Computed properties of Ag2Ga2STe3 (P1)

This crystal was derived from Ag2Ga2STe3 (C2; itself a constructed crystal) by rearranging the Ga and Ag atoms into a pattern of space group P1.

Method
Structure relaxed by r2SCAN in the program VASP. Relaxed separately: PBEsol (VASP) and the machine-learned potential PET-OMAD-S.

Computing times, on virtual CPUs of a shared Intel Xeon server
Method | k-points | One run
r2SCAN (VASP) | 4×4×4 | not given
r2SCAN (GPAW) | 4×4×4 | 23 min on 8 CPUs
PBEsol (VASP) | 4×4×4 | not given
PBE0 (VASP) | 2×2×2 | not given
HSE06 (VASP) | 4×4×4 | not given
PET-OMAD-S | n/a | under 1 s on 1 CPU
One run is the wall time to compute the 16-atom cell from scratch, at fixed geometry with those k-points, plus any analysis of its bands, orbitals and charges, which differs between methods. HSE06 (VASP) takes its exact exchange from every second k-point along each axis. Semilocal runs correct the energies, forces and stresses of PBE0 (VASP) for a coarse k-mesh, and a single run's time leaves them out.

The formation energy's elemental references include the S8 molecule.

Structure
The crystal is triclinic, P1 (No. 1), with a = 7.424 Å, b = 7.510 Å, c = 8.647 Å, α = 90.2°, β = 90.8°, γ = 109.9°. Its sites are S (0.621, 0.611, 0.885), (0.118, 0.163, 0.360); Ga (0.283, 0.489, 0.864), (0.784, 0.061, 0.364), (0.736, 0.500, 0.102), (0.241, 0.491, 0.368); Ag (0.262, 0.034, 0.575), (0.764, 0.968, 0.860), (0.760, 0.518, 0.634), (0.246, 0.023, 0.144); Te (0.155, 0.130, 0.859), (0.636, 0.650, 0.356), (0.635, 0.132, 0.109), (0.160, 0.641, 0.622), (0.126, 0.632, 0.111), (0.646, 0.130, 0.612).

Properties
Property | Method and value
Formation energy (eV/atom) | r2SCAN gives −0.340, PBEsol gives −0.235, PET-OMAD-S gives −0.230
Volume per atom (Å³) | r2SCAN gives 28.33, PBEsol gives 27.54, PET-OMAD-S gives 27.67
Bulk modulus (GPa) | PET-OMAD-S gives 47

It has no band gap in r2SCAN.

Stability
At 0 K, PET-OMAD-S finds no imaginary vibration at the zone centre. In r2SCAN another ordering, of space group P1, lies 54 meV/atom lower.